Relaxed structures: I41/amd ScVO4(101) on I-42d CuInSe2(103)

2 cells of ScVO4(101) on 1 of CuInSe2(103), with [1-1-1] along [010]; the film is strained by +2.5% and −4.7% in the plane and +1.9% along its normal. The learned potential PET-MAD placed the film on the substrate, for up to three pairs of terminations. DFT then relaxed up to 6 Å on each side of the interface, with the rest of the substrate held and the rest of the film rigid, and the same atoms of each slab alone.

The interface (14 Cu, 14 In, 64 O, 16 Sc, 28 Se and 16 V atoms), relaxed in r2SCAN+rVV10:
152
Lattice="5.7861 0 0 -2.893 10.4423 0 0 0 53.76" pbc="T T F"
Se 4.511 4.413 6.739
Se 4.524 0.731 7.535
Cu 2.993 5.796 7.604
Cu 3.323 2.751 7.95
In 0.45 9.316 8.679
Se 1.503 6.925 8.856
In -0.106 4.821 8.977
Se 1.427 2.701 9.382
Cu 5.545 0.83 9.688
Se -1.619 9.345 10.248
Cu 2.996 7.281 10.739
Se -1.421 5.368 11.191
In 2.863 3.25 11.476
Se 4.518 1.246 11.862
In 0 9.687 12.297
Se 1.446 7.532 12.602
Cu 0 5.668 13.102
Se 1.272 3.658 13.504
Cu 0 1.649 13.906
Se -1.446 10.227 14.405
In 2.893 8.072 14.71
Se -1.272 6.063 15.113
In 2.893 4.053 15.515
Se 4.34 1.898 15.82
Cu 2.893 0.034 16.319
Se 1.272 8.467 16.721
Cu 0 6.458 17.123
Se 1.446 4.593 17.623
In 0 2.439 17.928
Se 1.621 0.429 18.33
In 2.893 8.862 18.732
Se -1.446 6.707 19.037
Cu 2.893 4.843 19.536
Se 4.165 2.834 19.939
Cu 2.893 0.824 20.341
Se 1.446 9.402 20.84
In 0 7.248 21.145
Se 1.621 5.238 21.547
In 0 3.229 21.95
Se 1.446 1.074 22.255
Cu 2.893 9.652 22.754
Se -1.621 7.643 23.156
Cu 2.783 5.711 23.625
Se 4.253 3.803 23.963
In 2.881 1.618 24.402
Se 1.556 9.992 24.643
In -0.097 8.075 25.248
Se 1.378 5.934 25.59
Cu 0.015 3.995 25.762
Se 1.139 1.982 26.321
Cu -2.777 10.286 26.516
Se -1.435 8.554 27.444
Se 4.245 4.117 27.611
In 2.988 6.373 27.653
Se 4.23 0.177 28.185
In 2.59 2.06 28.51
O 2.874 5.866 29.892
O 1.474 0.673 30.037
Sc 4.407 4.441 30.224
O 1.142 7.902 30.19
Sc 0.026 9.607 30.21
O -0.353 2.675 30.346
O 2.686 3.11 30.482
O -1.659 8.335 30.621
O 0.227 5.433 30.821
V 1.573 6.471 30.901
V 0.071 1.18 30.952
O 4.499 0.141 31.175
V 2.801 3.195 32.205
O 4.109 4.304 32.319
V -1.513 8.412 32.276
O -0.197 9.487 32.387
O 0.394 1.296 32.641
O 1.756 6.511 32.619
O 3.185 1.79 33.005
O 1.413 3.757 33.021
O -1.162 6.93 33.004
O 2.861 8.945 33.11
Sc 1.416 10.43 33.337
Sc -0.052 5.228 33.372
Sc 1.154 2.038 34.475
Sc 2.594 7.269 34.469
O -0.378 3.503 34.784
O 1.066 8.699 34.824
O 2.319 0.327 34.885
O 3.751 5.541 34.891
O 5.231 0.758 35.069
O 0.889 5.961 35.068
O 2.654 3.087 35.523
O -1.685 8.308 35.523
V 4.018 4.066 35.632
V -0.322 9.287 35.632
V 5.358 0.877 36.787
V 1.018 6.098 36.787
O 0.941 1.856 36.877
O 2.388 7.077 36.877
O 4.18 4.181 37.346
O -0.16 9.402 37.346
O 3.953 1.423 37.624
O 1.309 4.656 37.592
O -0.386 6.645 37.624
O 2.756 9.877 37.592
Sc 2.436 2.88 37.973
Sc -1.903 8.101 37.973
Sc -0.654 4.932 39.081
Sc 0.793 10.153 39.081
O 2.171 1.167 39.422
O 0.49 3.162 39.441
O 3.618 6.388 39.422
O 1.937 8.383 39.441
O 3.393 3.634 39.701
O -0.947 8.855 39.701
O 5.192 0.741 40.151
O 0.852 5.963 40.151
V 0.769 1.72 40.259
V 2.216 6.942 40.259
V 3.556 3.753 41.414
V -0.783 8.975 41.414
O -0.861 4.732 41.505
O 0.586 9.954 41.505
O 0.932 1.836 41.973
O 2.378 7.057 41.973
O 3.894 2.287 42.131
O -0.445 7.508 42.131
O 2.152 4.302 42.258
O -2.187 9.523 42.258
Sc 4.991 0.551 42.601
Sc 0.652 5.772 42.601
Sc 1.749 2.585 43.71
Sc 3.195 7.806 43.71
O 2.974 0.904 43.997
O 0.327 4.07 43.998
O -1.365 6.125 43.997
O 1.773 9.291 43.998
O 0.081 1.286 44.468
O 1.528 6.508 44.468
O 3.304 3.598 44.718
O -1.036 8.819 44.718
V -1.097 4.657 44.762
V 0.35 9.878 44.762
V 0.186 1.358 46.226
V 1.633 6.58 46.226
O 1.548 2.373 46.34
O 2.994 7.594 46.34
O -0.99 4.795 46.407
O 0.457 10.016 46.407
Sc 3.164 3.461 46.742
Sc -1.176 8.683 46.742
O 4.651 2.089 46.995
O 2.032 5.136 47.01
O 0.311 7.31 46.995
O -2.307 10.358 47.01

The slab of I-42d CuInSe2(103) alone (14 Cu, 14 In and 28 Se atoms), relaxed in r2SCAN+rVV10:
56
Lattice="5.7861 0 0 -2.893 10.4423 0 0 0 35.84" pbc="T T F"
Se 4.511 4.413 6.778
Se 4.524 0.731 7.573
Cu 2.993 5.796 7.642
Cu 3.323 2.751 7.989
In 0.45 9.316 8.717
Se 1.503 6.925 8.894
In -0.106 4.821 9.015
Se 1.427 2.701 9.42
Cu 5.545 0.83 9.726
Se -1.619 9.345 10.286
Cu 2.996 7.281 10.777
Se -1.421 5.368 11.229
In 2.863 3.25 11.514
Se 4.518 1.246 11.9
In 0 9.687 12.336
Se 1.446 7.532 12.641
Cu 0 5.668 13.14
Se 1.272 3.658 13.542
Cu 0 1.649 13.944
Se -1.446 10.227 14.444
In 2.893 8.072 14.749
Se -1.272 6.063 15.151
In 2.893 4.053 15.553
Se 4.34 1.898 15.858
Cu 2.893 0.034 16.358
Se 1.272 8.467 16.76
Cu 0 6.458 17.162
Se 1.446 4.593 17.661
In 0 2.439 17.966
Se 1.621 0.429 18.368
In 2.893 8.862 18.771
Se -1.446 6.707 19.076
Cu 2.893 4.843 19.575
Se 4.165 2.834 19.977
Cu 2.893 0.824 20.379
Se 1.446 9.402 20.879
In 0 7.248 21.184
Se 1.621 5.238 21.586
In 0 3.229 21.988
Se 1.446 1.074 22.293
Cu 2.893 9.652 22.792
Se -1.621 7.643 23.195
Cu 2.88 5.636 23.636
Se 4.345 3.758 24.117
In 2.856 1.623 24.392
Se 1.648 10.098 24.799
In -0.01 8.152 25.226
Se 1.285 5.833 25.448
Cu -0.103 3.934 26.166
Se 1.288 1.941 26.451
In 3.267 6.229 27
Cu 2.725 10.382 26.968
Se -1.468 8.523 27.334
In 3.392 2.019 27.993
Se 4.502 4.373 28.219
Se 4.542 0.153 29.044

The strained slab of I41/amd ScVO4(101) alone (64 O, 16 Sc and 16 V atoms), relaxed in r2SCAN+rVV10:
96
Lattice="5.7861 0 0 -2.893 10.4423 0 0 0 30.24" pbc="T T F"
O 1.464 0.531 6.673
O -0.253 2.704 6.662
O 2.91 5.752 6.673
O 1.193 7.925 6.662
Sc 4.385 4.368 6.897
Sc 0.045 9.589 6.897
O 2.757 3.041 7.23
O -1.583 8.262 7.23
O 4.548 0.239 7.314
O 0.209 5.46 7.314
V 0.129 1.25 7.435
V 1.576 6.471 7.435
V 2.858 3.177 8.877
O 4.244 4.235 8.93
V -1.482 8.398 8.877
O -0.096 9.456 8.93
O 0.235 1.315 9.192
O 1.682 6.536 9.192
O 3.134 1.707 9.636
O 1.428 3.751 9.639
O -1.205 6.928 9.636
O 2.874 8.972 9.639
Sc 4.345 0.018 9.951
Sc 0.006 5.239 9.951
Sc 1.123 2.047 11.036
Sc 2.569 7.269 11.036
O -0.378 3.517 11.399
O 1.069 8.738 11.399
O 2.247 0.315 11.502
O 3.694 5.536 11.502
O 5.207 0.768 11.664
O 0.867 5.989 11.664
O 2.638 3.087 12.124
O -1.702 8.308 12.124
V 4.001 4.066 12.232
V -0.339 9.287 12.232
V 5.341 0.877 13.387
V 1.002 6.098 13.387
O 0.925 1.856 13.477
O 2.371 7.077 13.477
O 4.163 4.181 13.946
O -0.176 9.402 13.946
O 3.937 1.423 14.225
O 1.292 4.656 14.192
O -0.403 6.645 14.225
O 2.739 9.877 14.192
Sc 2.42 2.88 14.573
Sc -1.92 8.101 14.573
Sc -0.671 4.932 15.681
Sc 0.776 10.153 15.681
O 2.155 1.167 16.022
O 0.474 3.162 16.041
O 3.601 6.388 16.022
O 1.92 8.383 16.041
O 3.376 3.634 16.301
O -0.963 8.855 16.301
O 5.175 0.741 16.751
O 0.836 5.963 16.751
V 0.753 1.72 16.859
V 2.199 6.942 16.859
V 3.539 3.753 18.014
V -0.8 8.975 18.014
O -0.877 4.732 18.105
O 0.569 9.954 18.105
O 0.915 1.836 18.573
O 2.361 7.057 18.573
O 3.877 2.287 18.731
O -0.462 7.508 18.731
O 2.136 4.302 18.858
O -2.204 9.523 18.858
Sc 4.974 0.551 19.201
Sc 0.635 5.772 19.201
Sc 1.732 2.585 20.31
Sc 3.179 7.806 20.31
O 2.958 0.904 20.597
O 0.31 4.07 20.599
O -1.382 6.125 20.597
O 1.757 9.291 20.599
O 0.065 1.286 21.068
O 1.511 6.508 21.068
O 3.287 3.598 21.318
O -1.052 8.819 21.318
V -1.113 4.657 21.362
V 0.333 9.878 21.362
V 0.17 1.358 22.826
V 1.616 6.58 22.826
O 1.531 2.373 22.94
O 2.978 7.594 22.94
O -1.006 4.795 23.008
O 0.44 10.016 23.008
Sc 3.147 3.461 23.343
Sc -1.193 8.683 23.343
O 4.634 2.089 23.595
O 2.016 5.136 23.61
O 0.295 7.31 23.595
O -2.324 10.358 23.61

The interface (14 Cu, 14 In, 64 O, 16 Sc, 28 Se and 16 V atoms), relaxed in r2SCAN+rVV10:
152
Lattice="5.7861 0 0 -2.893 10.4423 0 0 0 53.76" pbc="T T F"
Se 1.65 6.345 6.541
Se 1.608 2.144 7.364
In 0.486 4.49 7.6
Se -1.49 8.426 8.268
In 0.384 0.287 8.594
Cu 2.697 6.506 8.64
Se 4.181 4.542 9.158
Cu 2.765 2.543 9.439
Se 4.184 0.664 10.149
In -0.015 8.8 10.358
Se 1.637 6.852 10.804
In -0.037 4.88 11.21
Se 1.446 2.746 11.484
Cu -0.003 0.86 11.96
Se -1.621 9.291 12.403
Cu 2.893 7.282 12.806
Se -1.446 5.418 13.305
In 2.893 3.263 13.61
Se 4.514 1.254 14.012
In 0 9.687 14.414
Se 1.446 7.532 14.719
Cu 0 5.668 15.219
Se 1.272 3.658 15.621
Cu 0 1.649 16.023
Se -1.446 10.227 16.522
In 2.893 8.072 16.827
Se -1.272 6.063 17.23
In 2.893 4.053 17.632
Se 4.34 1.898 17.937
Cu 2.893 0.034 18.436
Se 1.272 8.467 18.838
Cu 0 6.458 19.241
Se 1.446 4.593 19.74
In 0 2.439 20.045
Se 1.621 0.429 20.447
In 2.893 8.862 20.849
Se -1.446 6.707 21.154
Cu 2.893 4.843 21.654
Se 4.165 2.834 22.056
Cu 2.893 0.824 22.458
Se 1.446 9.402 22.957
In 0 7.248 23.262
Se 1.595 5.228 23.62
In 0.012 3.194 24.058
Se 1.399 1.002 24.31
Cu 2.801 9.655 24.964
Se -1.611 7.678 25.323
Cu 2.929 5.665 25.535
Se 4.24 3.735 26.064
In 2.846 1.532 26.41
Se 1.552 9.996 27.028
In 0.106 7.832 27.297
Cu 0.285 4.071 27.449
Se 1.707 5.868 27.588
Se 1.135 2.042 28.229
Cu 5.422 0.3 29.087
O -0.381 7.636 29.474
O 2.625 7.865 30.116
O -1.578 10.084 30.12
Sc 1.193 6.401 30.181
Sc 2.496 1.347 30.426
O 4.1 2.59 30.356
O -0.048 4.793 30.423
V -1.616 8.42 30.483
O 1.279 10.377 30.634
O 2.824 5.155 30.83
V -0.427 3.35 31.184
O 0.978 2.332 31.333
O -1.313 8.241 32.146
V 4.156 0.011 32.34
O 1.177 6.418 32.339
V 2.576 5.368 32.451
O 2.789 1.025 32.561
O -0.682 3.441 32.893
O 5.584 0.533 33.158
O 1.091 8.992 33.176
O 2.261 3.907 33.254
O 3.96 5.919 33.315
Sc 1.178 2.128 33.52
Sc -0.216 7.295 33.607
Sc 4.211 4.125 34.642
Sc 2.734 9.389 34.7
O 1.424 0.329 35.025
O -0.007 5.553 34.994
O 3.059 2.384 35.06
O 1.612 7.612 35.064
O -1.327 8.083 35.232
O 0.164 2.795 35.271
O 2.726 5.155 35.717
O 1.279 10.377 35.717
V 2.809 0.913 35.826
V 1.362 6.135 35.826
V 0.022 2.946 36.981
V -1.425 8.167 36.981
O 4.439 3.925 37.071
O 2.992 9.146 37.071
O 2.646 1.029 37.539
O 1.2 6.25 37.539
O -0.269 1.504 37.786
O 1.427 3.492 37.818
O -1.715 6.725 37.786
O -0.02 8.714 37.818
Sc 2.943 4.949 38.167
Sc 1.497 10.17 38.167
Sc 1.694 1.779 39.275
Sc 0.248 7.001 39.275
O 0.55 0.009 39.635
O 3.209 3.236 39.615
O -0.897 5.23 39.635
O 1.762 8.457 39.615
O 3.434 0.481 39.895
O 1.987 5.703 39.895
O 0.188 2.81 40.345
O -1.259 8.032 40.345
V 4.611 3.789 40.453
V 3.164 9.011 40.453
V 3.27 0.601 41.608
V 1.824 5.822 41.608
O 1.901 1.58 41.699
O 0.455 6.801 41.699
O 4.448 3.905 42.167
O 3.002 9.126 42.167
O 1.486 4.356 42.325
O 0.039 9.577 42.325
O 4.674 1.149 42.452
O 3.227 6.371 42.452
Sc 0.389 2.62 42.794
Sc -1.058 7.841 42.794
Sc 3.631 4.654 43.904
Sc 2.185 9.875 43.904
O 0.714 0.918 44.192
O 2.406 2.973 44.191
O -0.733 6.139 44.192
O 0.959 8.194 44.191
O -0.487 3.356 44.662
O -1.934 8.577 44.662
O 3.522 0.446 44.912
O 2.076 5.667 44.912
V 2.137 1.505 44.956
V 0.691 6.726 44.956
V -0.593 3.427 46.42
V -2.039 8.649 46.42
O 3.832 4.442 46.534
O 2.386 9.663 46.534
O 2.03 1.643 46.601
O 0.584 6.864 46.601
Sc 3.663 0.309 46.936
Sc 2.216 5.53 46.936
O 4.794 1.984 47.204
O 0.729 4.158 47.189
O 3.347 7.205 47.204
O -0.718 9.379 47.189

The slab of I-42d CuInSe2(103) alone (14 Cu, 14 In and 28 Se atoms), relaxed in r2SCAN+rVV10:
56
Lattice="5.7861 0 0 -2.893 10.4423 0 0 0 35.84" pbc="T T F"
Se 1.65 6.345 6.772
Se 1.608 2.144 7.595
In 0.486 4.49 7.83
Se -1.49 8.426 8.498
In 0.384 0.287 8.824
Cu 2.697 6.506 8.87
Se 4.181 4.542 9.388
Cu 2.765 2.543 9.67
Se 4.184 0.664 10.379
In -0.015 8.8 10.588
Se 1.637 6.852 11.034
In -0.037 4.88 11.441
Se 1.446 2.746 11.715
Cu -0.003 0.86 12.191
Se -1.621 9.291 12.634
Cu 2.893 7.282 13.036
Se -1.446 5.418 13.536
In 2.893 3.263 13.841
Se 4.514 1.254 14.243
In 0 9.687 14.645
Se 1.446 7.532 14.95
Cu 0 5.668 15.449
Se 1.272 3.658 15.852
Cu 0 1.649 16.254
Se -1.446 10.227 16.753
In 2.893 8.072 17.058
Se -1.272 6.063 17.46
In 2.893 4.053 17.862
Se 4.34 1.898 18.167
Cu 2.893 0.034 18.667
Se 1.272 8.467 19.069
Cu 0 6.458 19.471
Se 1.446 4.593 19.97
In 0 2.439 20.275
Se 1.621 0.429 20.677
In 2.893 8.862 21.08
Se -1.446 6.707 21.385
Cu 2.893 4.843 21.884
Se 4.165 2.834 22.286
Cu 2.893 0.824 22.688
Se 1.446 9.402 23.188
In 0 7.248 23.493
Se 1.637 5.253 23.93
In -0.021 3.245 24.309
Se 1.459 1.115 24.587
Cu 2.967 9.661 25.059
Se -1.613 7.609 25.548
Cu 2.698 5.655 26.099
Se 4.338 3.785 26.413
In 2.76 1.691 26.804
Se 1.496 10.039 26.949
In 0.446 7.642 27.134
Cu 0.444 3.733 27.844
Cu 0.103 0.714 28.196
Se 1.628 5.764 28.227
Se 1.622 2.087 29.064
